Relaxed surfaces of Li4TiO4 (Cmcm)

Miller indices refer to the conventional cell with roughly a = 7.9 Å, b = 7.5 Å, c = 6.1 Å. A slab's termination, or an adsorbate's site, needn't be the most stable one. Unless it was free, the lattice is the bulk crystal's, which may come from another functional.

A (110) slab (16 Li, 16 O and 4 Ti atoms), relaxed in r2SCAN:
36
Lattice="5.3913 0 0 0 6.1187 0 0 0 24.1381" pbc="T T F"
Li 1.701 4.589 7.459
Li 4.109 0.06 7.721
Li 4.109 3 7.721
O 0.599 3.066 7.829
O 0.599 6.112 7.829
O 3.143 1.53 8.27
O 3.386 4.589 8.439
Ti 1.332 1.53 8.497
Li 0.11 4.589 8.976
Li 4.186 1.53 9.903
Ti 2.925 4.589 10.229
O 0.833 1.53 10.272
O 1.157 4.589 10.651
O 3.645 3.086 10.967
O 3.645 6.092 10.967
Li 0.19 0.005 11.224
Li 0.19 3.054 11.224
Li 2.452 1.53 11.363
Li 1.457 4.589 12.775
Li 3.719 3.065 12.914
Li 3.719 6.113 12.914
O 0.264 0.027 13.171
O 0.264 3.032 13.171
O 2.751 1.53 13.487
Ti 0.983 1.53 13.909
O 3.075 4.589 13.866
Li 5.114 4.589 14.235
Li 3.799 1.53 15.163
Ti 2.577 4.589 15.641
O 0.523 1.53 15.699
O 0.765 4.589 15.868
O 3.31 0.007 16.309
O 3.31 3.053 16.309
Li 5.191 3.119 16.418
Li 5.191 6.059 16.418
Li 2.208 1.53 16.679

A (221) slab (40 Li, 40 O and 10 Ti atoms), relaxed in r2SCAN:
90
Lattice="5.3913 0 0 0.3707 13.3671 0 0 0 29.4953" pbc="T T F"
Li 2.077 2.215 7.604
O 0.653 3.067 8.302
Li 4.208 3.206 8.318
O 3.516 1.441 8.362
Li 5.398 1.302 8.835
O 3.144 4.268 9.366
Li 4.112 5.839 9.502
Ti 1.333 4.192 9.609
O 0.606 5.853 9.596
Li 1.725 7.393 9.903
Ti 2.922 0.668 9.95
O 1.092 0.478 10.131
O 4.018 12.451 10.164
Li 0.45 12.27 10.333
O 3.405 6.974 10.808
O 0.621 8.61 10.84
Li 4.122 8.744 10.79
Li 4.126 3.568 10.924
O 0.79 3.431 11.182
O 3.565 1.757 11.291
Li 5.497 6.785 11.28
Li 0.159 1.603 11.448
Li 4.028 11.452 11.785
O 3.15 9.774 11.958
O 0.677 11.412 12.006
Ti 1.349 9.71 12.108
Li 2.401 2.966 12.268
Li 1.883 12.931 12.292
Ti 2.916 6.252 12.443
O 3.6 4.563 12.509
Li 0.165 4.45 12.702
O 1.139 6.087 12.783
Li 3.738 0.935 13.055
O 0.316 0.844 13.219
O 3.476 12.507 13.347
Li 4.18 9.189 13.431
O 0.801 9.023 13.727
Li 5.521 12.337 13.656
O 3.622 7.297 13.753
Li 5.569 7.232 13.97
O 2.761 2.074 14.251
Li 3.729 3.711 14.271
O 0.291 3.624 14.425
Ti 0.968 1.929 14.545
Li 2.432 8.573 14.737
Li 1.477 5.176 14.758
Ti 2.94 11.82 14.95
O 3.618 10.125 15.071
Li 5.571 10.038 15.225
O 1.147 11.675 15.245
Li 3.731 6.517 15.525
O 0.287 6.453 15.742
Li 3.779 1.412 15.839
O 3.108 4.726 15.769
O 0.433 1.242 16.148
Li 5.12 4.561 16.064
O 3.592 12.905 16.276
Li 5.562 12.814 16.44
O 2.769 7.662 16.712
Li 3.744 9.3 16.793
O 0.308 9.186 16.987
Ti 0.993 7.498 17.052
Li 2.026 0.818 17.204
Li 1.508 10.783 17.227
Ti 2.559 4.039 17.388
O 3.232 2.337 17.49
O 0.759 3.976 17.537
Li 5.272 2.297 17.71
Li 3.75 12.147 18.047
Li 3.803 6.964 18.215
O 0.344 11.993 18.204
O 3.118 10.318 18.314
Li 5.174 10.181 18.572
Li 5.178 5.006 18.706
O 3.288 5.139 18.655
O 0.503 6.775 18.688
Li 3.459 1.48 19.163
O 5.282 1.298 19.331
O 2.817 13.271 19.364
Ti 0.987 13.082 19.545
Li 2.183 6.356 19.593
O 3.303 7.897 19.899
Ti 2.576 9.557 19.886
Li 5.188 7.91 19.993
O 0.765 9.481 20.13
Li 3.902 12.447 20.66
O 0.392 12.308 21.133
Li 5.092 10.544 21.177
O 3.255 10.682 21.193
Li 1.831 11.534 21.892
